Relaxed structures: P63/mmc SrAgP(10-14) on Pn-3m Cu2O(110)

1 cell of SrAgP(10-14) on 3 of Cu2O(110), with [1-210] along [001]; the film is strained by +3.9% and −3.5% in the plane and +0.2% along its normal. The learned potential PET-MAD placed the film on the substrate, for up to three pairs of terminations. DFT then relaxed up to 6 Å on each side of the interface, with the rest of the substrate held and the rest of the film rigid, and the same atoms of each slab alone.

The interface (26 Ag, 96 Cu, 48 O, 26 P and 26 Sr atoms), relaxed in r2SCAN+rVV10:
222
Lattice="4.2398 0 0 0 17.9879 0 0 0 60.48" pbc="T T F"
Cu 1.817 3.002 6.82
Cu 1.817 8.998 6.82
Cu 1.817 14.994 6.82
O 2.245 0.005 7.502
O 0.049 3.002 7.473
O 2.245 6.001 7.502
O 0.049 8.998 7.473
O 2.245 11.997 7.502
O 0.049 14.994 7.473
Cu 3.363 1.411 7.631
Cu 3.365 4.595 7.635
Cu 3.363 7.407 7.631
Cu 3.365 10.591 7.635
Cu 3.363 13.403 7.631
Cu 3.365 16.587 7.635
Cu 1.143 0.005 8.949
Cu 1.143 6.001 8.949
Cu 1.143 11.997 8.949
Cu 0.923 2.997 9.136
Cu 0.923 8.993 9.136
Cu 0.923 14.989 9.136
O 0.05 0.005 10.449
O 0.05 6.001 10.449
O 0.05 11.997 10.449
Cu 3.24 1.518 10.492
O 2.153 3.004 10.516
Cu 3.244 4.486 10.487
Cu 3.24 7.514 10.492
O 2.153 9 10.516
Cu 3.244 10.482 10.487
Cu 3.24 13.51 10.492
O 2.153 14.996 10.516
Cu 3.244 16.478 10.487
Cu 1.06 0 11.971
Cu 1.06 2.998 11.971
Cu 1.06 5.996 11.971
Cu 1.06 8.994 11.971
Cu 1.06 11.992 11.971
Cu 1.06 14.99 11.971
O 2.12 0 13.47
Cu 3.18 1.499 13.47
O 0 2.998 13.47
Cu 3.18 4.497 13.47
O 2.12 5.996 13.47
Cu 3.18 7.495 13.47
O 0 8.994 13.47
Cu 3.18 10.493 13.47
O 2.12 11.992 13.47
Cu 3.18 13.491 13.47
O 0 14.99 13.47
Cu 3.18 16.489 13.47
Cu 1.06 0 14.969
Cu 1.06 2.998 14.969
Cu 1.06 5.996 14.969
Cu 1.06 8.994 14.969
Cu 1.06 11.992 14.969
Cu 1.06 14.99 14.969
O 0 0 16.468
Cu 3.18 1.499 16.468
O 2.12 2.998 16.468
Cu 3.18 4.497 16.468
O 0 5.996 16.468
Cu 3.18 7.495 16.468
O 2.12 8.994 16.468
Cu 3.18 10.493 16.468
O 0 11.992 16.468
Cu 3.18 13.491 16.468
O 2.12 14.99 16.468
Cu 3.18 16.489 16.468
Cu 1.06 0 17.967
Cu 1.06 2.998 17.967
Cu 1.06 5.996 17.967
Cu 1.06 8.994 17.967
Cu 1.06 11.992 17.967
Cu 1.06 14.99 17.967
O 2.12 0 19.466
Cu 3.18 1.499 19.466
O 0 2.998 19.466
Cu 3.18 4.497 19.466
O 2.12 5.996 19.466
Cu 3.18 7.495 19.466
O 0 8.994 19.466
Cu 3.18 10.493 19.466
O 2.12 11.992 19.466
Cu 3.18 13.491 19.466
O 0 14.99 19.466
Cu 3.18 16.489 19.466
Cu 1.06 0 20.965
Cu 1.06 2.998 20.965
Cu 1.06 5.996 20.965
Cu 1.06 8.994 20.965
Cu 1.06 11.992 20.965
Cu 1.06 14.99 20.965
O 0 0 22.464
Cu 3.18 1.499 22.464
O 2.12 2.998 22.464
Cu 3.18 4.497 22.464
O 0 5.996 22.464
Cu 3.18 7.495 22.464
O 2.12 8.994 22.464
Cu 3.18 10.493 22.464
O 0 11.992 22.464
Cu 3.18 13.491 22.464
O 2.12 14.99 22.464
Cu 3.18 16.489 22.464
Cu 1.06 0 23.963
Cu 1.06 2.998 23.963
Cu 1.06 5.996 23.963
Cu 1.06 8.994 23.963
Cu 1.06 11.992 23.963
Cu 1.06 14.99 23.963
O 2.331 5.995 25.276
Cu 3.063 13.51 25.343
Cu 3.172 1.454 25.45
Cu 3.339 4.463 25.36
Cu 3.344 7.541 25.354
O 4.125 15.031 25.365
Cu 3.084 16.544 25.37
O 2.011 0.038 25.536
O 0.056 2.899 25.482
O 0.101 9.086 25.532
Cu 3.172 10.501 25.511
O 2.051 11.962 25.496
Cu 0.752 12.167 26.79
Cu 0.952 15.363 26.835
Cu 1.274 2.875 26.862
Cu 1.537 5.707 26.916
Cu 1.263 8.646 26.906
Cu 1.266 0.157 27.245
Cu 2.917 14.086 27.944
Cu 3.721 6.871 28.02
O 3.713 12.445 28.064
O 2.363 8.04 28.215
O 2.393 2.885 28.311
Cu 3.597 4.287 28.256
O 2.08 15.675 28.26
Cu 3.481 16.886 28.26
Cu 3.534 1.462 28.546
O 0.706 5.559 28.568
Cu 2.208 11.461 28.744
O 0.52 0.095 28.996
Ag 3.818 9.471 29.176
Cu 1.377 4.139 29.751
Cu 3.89 13.026 29.902
Cu 1.339 1.526 30.082
Sr 1.615 7.157 30.38
P 1.498 10.22 30.387
Sr 1.419 15.875 30.526
Ag 1.695 12.532 31.299
P 1.549 3.098 31.625
Ag 3.623 4.609 31.554
P 3.745 13.774 31.968
Sr 3.657 10.248 32.506
Sr 3.647 1.266 32.585
P 3.667 6.845 32.893
Ag 3.614 16.026 33.011
Ag 1.542 8.046 33.597
P 1.514 17.129 33.694
Sr 1.532 4.767 34.206
Sr 1.556 13.75 34.31
Ag 1.535 1.401 34.929
P 1.536 10.289 34.917
P 3.656 2.582 35.517
Ag 3.656 11.522 35.483
Sr 3.657 8.186 36.099
Sr 3.657 17.181 36.101
Ag 3.656 4.858 36.714
P 3.656 13.791 36.692
P 1.536 6.058 37.335
Ag 1.536 14.998 37.3
Sr 1.537 2.669 37.918
Sr 1.537 11.662 37.916
Ag 1.536 8.334 38.531
P 1.536 17.267 38.51
Ag 3.656 0.485 39.118
P 3.656 9.533 39.152
Sr 3.657 6.145 39.736
Sr 3.657 15.138 39.734
P 3.656 2.755 40.327
Ag 3.656 11.809 40.348
Ag 1.536 3.961 40.935
P 1.536 13.009 40.969
Sr 1.537 0.625 41.551
Sr 1.537 9.62 41.553
P 1.536 6.23 42.144
Ag 1.536 15.285 42.166
Ag 3.656 7.437 42.753
P 3.656 16.484 42.786
Sr 3.657 4.101 43.369
Sr 3.657 13.096 43.37
Ag 3.656 0.772 43.983
P 3.656 9.706 43.962
P 1.536 1.972 44.604
Ag 1.536 10.912 44.57
Sr 1.537 7.576 45.186
Sr 1.537 16.572 45.188
Ag 1.536 4.248 45.801
P 1.536 13.182 45.779
P 3.656 5.448 46.421
Ag 3.656 14.388 46.387
Sr 3.657 2.059 47.005
Sr 3.657 11.052 47.003
Ag 3.656 7.724 47.618
P 3.656 16.657 47.596
P 1.536 8.885 48.168
Ag 1.538 17.826 48.251
Sr 1.535 5.61 48.827
Sr 1.535 14.485 48.832
Ag 1.536 11.12 49.374
P 1.537 2.078 49.494
Ag 3.656 3.292 50.005
P 3.654 12.319 49.995
Sr 3.654 9.006 50.596
Sr 3.656 17.743 50.739
P 3.654 5.637 51.27
Ag 3.658 14.599 51.354
P 1.536 15.772 51.642
Ag 1.532 6.977 52.08
Sr 1.535 3.761 52.201
Sr 1.533 12.421 52.26
P 1.536 9.403 52.759
Ag 3.656 9.674 53.714

The strained slab of P63/mmc SrAgP(10-14) alone (26 Ag, 26 P and 26 Sr atoms), relaxed in r2SCAN+rVV10:
78
Lattice="4.2398 0 0 0 17.9879 0 0 0 38.4" pbc="T T F"
Ag 3.643 9.683 7.031
P 1.522 9.917 7.967
Sr 1.522 6.923 8.453
Sr 1.522 15.544 8.539
Ag 1.522 12.324 8.666
P 1.523 3.557 9.095
Ag 3.643 4.744 9.427
P 3.642 13.705 9.439
Sr 3.643 1.613 10.045
Sr 3.642 10.301 10.146
P 3.642 6.988 10.738
Ag 3.642 16.004 10.763
P 1.522 17.25 11.158
Ag 1.523 8.2 11.34
Sr 1.522 4.835 11.922
Sr 1.522 13.692 11.917
Ag 1.522 1.485 12.48
P 1.522 10.431 12.564
Ag 3.642 11.596 13.128
P 3.642 2.656 13.162
Sr 3.643 8.26 13.744
Sr 3.643 17.255 13.746
P 3.642 13.865 14.337
Ag 3.642 4.932 14.359
Ag 1.522 15.072 14.946
P 1.522 6.131 14.98
Sr 1.523 2.743 15.563
Sr 1.523 11.736 15.562
Ag 1.522 8.407 16.176
P 1.522 17.341 16.155
Ag 3.642 0.559 16.763
P 3.642 9.607 16.797
Sr 3.643 6.218 17.381
Sr 3.643 15.211 17.379
P 3.642 2.829 17.972
Ag 3.642 11.883 17.994
Ag 1.522 4.035 18.58
P 1.522 13.083 18.614
Sr 1.523 0.699 19.196
Sr 1.523 9.694 19.198
P 1.522 6.304 19.79
Ag 1.522 15.359 19.811
Ag 3.642 7.511 20.398
P 3.642 16.558 20.432
Sr 3.643 4.175 21.014
Sr 3.643 13.17 21.015
Ag 3.642 0.846 21.628
P 3.642 9.78 21.607
P 1.522 2.046 22.249
Ag 1.522 10.986 22.215
Sr 1.523 7.65 22.831
Sr 1.523 16.645 22.833
Ag 1.522 4.322 23.446
P 1.522 13.255 23.424
Ag 3.642 14.462 24.032
P 3.642 5.522 24.067
Sr 3.643 11.126 24.648
Sr 3.643 2.133 24.65
P 3.642 16.731 25.242
Ag 3.642 7.798 25.263
P 1.522 8.959 25.813
Ag 1.523 17.9 25.897
Sr 1.52 5.684 26.473
Sr 1.521 14.559 26.477
Ag 1.521 11.194 27.02
P 1.522 2.152 27.14
Ag 3.641 3.365 27.65
P 3.64 12.393 27.64
Sr 3.639 9.08 28.241
Sr 3.642 17.817 28.384
P 3.64 5.711 28.915
Ag 3.643 14.673 29
P 1.522 15.846 29.287
Ag 1.518 7.051 29.725
Sr 1.521 3.835 29.846
Sr 1.519 12.495 29.905
P 1.522 9.476 30.404
Ag 3.642 9.748 31.359
